Relaxed crystal structures

Nb6AlC4 (Cmcm), relaxed in r2SCAN:
{"group": "Cmcm", "cell": {"a": 3.236, "b": 10.629, "c": 16.649}, "sites": [["Nb", "4a", 0, 0, 0], ["Nb", "4c", 0, 0.1391, 0.25], ["Nb", "8f", 0, 0.2777, 0.5805], ["Nb", "8f", 0, 0.4611, 0.1502], ["Al", "4c", 0, 0.8338, 0.25], ["C", "8f", 0, 0.0889, 0.1223], ["C", "8f", 0, 0.3614, 0.0386]]}

Ta6AlC4 (Cmcm), relaxed in r2SCAN:
{"group": "Cmcm", "cell": {"a": 3.214, "b": 10.589, "c": 16.524}, "sites": [["Ta", "4a", 0, 0, 0], ["Ta", "4c", 0, 0.1378, 0.25], ["Ta", "8f", 0, 0.2768, 0.5821], ["Ta", "8f", 0, 0.46, 0.1512], ["Al", "4c", 0, 0.8321, 0.25], ["C", "8f", 0, 0.0886, 0.1217], ["C", "8f", 0, 0.361, 0.038]]}

Ta6GaC4 (Cmcm), relaxed in r2SCAN:
{"group": "Cmcm", "cell": {"a": 3.224, "b": 10.561, "c": 16.478}, "sites": [["Ta", "4a", 0, 0, 0], ["Ta", "4c", 0, 0.14, 0.25], ["Ta", "8f", 0, 0.2779, 0.5813], ["Ta", "8f", 0, 0.4602, 0.1516], ["Ga", "4c", 0, 0.8317, 0.25], ["C", "8f", 0, 0.0886, 0.1223], ["C", "8f", 0, 0.361, 0.0386]]}

Nb6InC4 (Cmcm), relaxed in r2SCAN:
{"group": "Cmcm", "cell": {"a": 3.245, "b": 10.822, "c": 17.022}, "sites": [["Nb", "4a", 0, 0, 0], ["Nb", "4c", 0, 0.1203, 0.25], ["Nb", "8f", 0, 0.2814, 0.5774], ["Nb", "8f", 0, 0.4645, 0.1443], ["In", "4c", 0, 0.8295, 0.25], ["C", "8f", 0, 0.0903, 0.1206], ["C", "8f", 0, 0.3603, 0.038]]}

V6GaC4 (Cmcm), relaxed in r2SCAN:
{"group": "Cmcm", "cell": {"a": 2.987, "b": 9.885, "c": 15.46}, "sites": [["V", "4a", 0, 0, 0], ["V", "4c", 0, 0.1306, 0.25], ["V", "8f", 0, 0.2793, 0.5781], ["V", "8f", 0, 0.4645, 0.1481], ["Ga", "4c", 0, 0.8331, 0.25], ["C", "8f", 0, 0.0897, 0.1222], ["C", "8f", 0, 0.3611, 0.0401]]}
